Relaxed surfaces of SeTeLa4O4 (P4/mmm)

Miller indices refer to the conventional cell with roughly a = 4.1 Å, c = 12.6 Å. A slab's termination, or an adsorbate's site, needn't be the most stable one. Unless it was free, the lattice is the bulk crystal's, which may come from another functional.

A (001) slab (8 La, 8 O, 2 Se and 2 Te atoms), relaxed in r2SCAN:
20
Lattice="5.7668 0 0 0 5.7668 0 0 0 28.6197" pbc="T T F"
Te 2.883 0 8.122
La 0 0 9.932
La 2.883 2.883 9.932
O 1.409 1.475 11.147
O 4.358 1.475 11.147
O 1.409 4.292 11.147
O 4.358 4.292 11.147
La 2.883 0 12.289
La 0 2.883 12.433
Se 0 0 14.31
Se 2.883 2.883 14.31
La 2.883 0 16.186
La 0 2.883 16.33
O 1.475 1.409 17.473
O 4.292 1.409 17.473
O 1.475 4.358 17.473
O 4.292 4.358 17.473
La 0 0 18.687
La 2.883 2.883 18.687
Te 0 2.883 20.498

A (001) slab (4 La, 4 O, 1 Se and 1 Te atoms), relaxed in r2SCAN with the first 4 atoms held:
10
Lattice="4.0777 0 0 0 4.0777 0 0 0 26.5181" pbc="T T F"
O 2.039 0 11.141
O 0 2.039 11.141
La 2.039 2.039 12.361
Se 0 0 14.31
Te 2.039 2.039 7.82
La 0 0 9.842
La 2.039 2.039 16.119
O 2.039 0 17.431
O 0 2.039 17.431
La 0 0 18.553

A (103) slab (16 La, 16 O, 4 Se and 4 Te atoms), relaxed in r2SCAN:
40
Lattice="4.0777 0 0 0 17.836 0 0 0 26.1306" pbc="T T F"
O 2.039 2.146 7.877
O 0 11.401 7.957
Te 2.039 6.234 8.522
La 0 3.033 8.576
La 0 9.091 8.586
La 2.039 12.248 8.721
La 2.039 17.695 8.656
Se 0 15.064 8.864
O 0 0.814 9.351
O 2.039 9.989 9.351
O 0 8.627 10.841
O 2.039 17.351 10.924
La 0 6.283 11.384
Te 2.039 3.302 11.471
Se 0 12.228 11.594
La 2.039 15.025 11.554
La 0 0.369 11.749
La 2.039 9.469 11.706
O 2.039 7.193 12.272
O 0 15.958 12.419
O 0 5.73 13.711
O 2.039 14.495 13.859
La 0 3.483 14.382
La 2.039 12.219 14.424
Se 0 9.46 14.537
La 2.039 6.663 14.577
Te 2.039 0.55 14.66
La 0 15.405 14.747
O 2.039 4.337 15.207
O 0 13.061 15.29
O 0 3.038 16.78
O 2.039 11.699 16.78
Se 0 6.624 17.266
La 2.039 9.44 17.41
La 2.039 3.993 17.475
La 0 12.597 17.545
La 0 0.819 17.555
Te 2.039 15.454 17.609
O 0 10.287 18.174
O 2.039 1.706 18.253

A (116) slab (24 La, 24 O, 6 Se and 6 Te atoms), relaxed in r2SCAN with the first 20 atoms held:
60
Lattice="5.7668 0 0 0 21.628 0 0 0 24.6344" pbc="T T F"
La 0 15.879 11.281
La 0 5.156 11.403
O 1.442 17.764 11.391
O 4.325 17.764 11.391
Te 0 1.588 11.452
O 1.442 7.041 11.513
O 4.325 7.041 11.513
Se 0 12.402 11.452
La 0 19.649 11.501
La 0 8.926 11.623
La 2.883 13.572 13.011
La 2.883 2.85 13.133
O 1.442 15.457 13.121
O 4.325 15.457 13.121
O 1.442 4.735 13.243
O 4.325 4.735 13.243
Se 2.883 10.096 13.182
La 2.883 17.342 13.232
Te 2.883 20.91 13.182
La 2.883 6.62 13.354
Te 0 6.403 7.921
La 0 20.518 7.933
O 1.344 0.811 8.005
O 4.423 0.811 8.005
La 0 9.841 8.03
O 1.351 11.747 8.135
O 4.416 11.747 8.135
La 0 2.541 8.237
Se 0 17.117 8.167
La 0 13.443 8.449
La 2.883 18.026 9.55
O 1.465 20.058 9.609
O 4.302 20.058 9.609
La 2.883 0.372 9.7
La 2.883 7.385 9.661
O 1.459 9.358 9.73
O 4.308 9.358 9.73
Te 2.883 3.863 9.758
La 2.883 11.292 9.832
Se 2.883 14.602 9.895
Se 0 7.896 14.739
La 0 11.206 14.802
La 0 0.498 14.934
O 1.425 13.14 14.905
O 4.342 13.14 14.905
Te 0 18.635 14.876
O 1.419 2.44 15.025
O 4.348 2.44 15.025
La 0 15.113 14.973
La 0 4.472 15.085
La 2.883 9.056 16.186
La 2.883 19.957 16.398
Se 2.883 5.381 16.467
O 1.533 10.751 16.499
O 4.234 10.751 16.499
O 1.54 0.06 16.629
O 4.227 0.06 16.629
La 2.883 12.658 16.604
La 2.883 1.98 16.701
Te 2.883 16.095 16.713
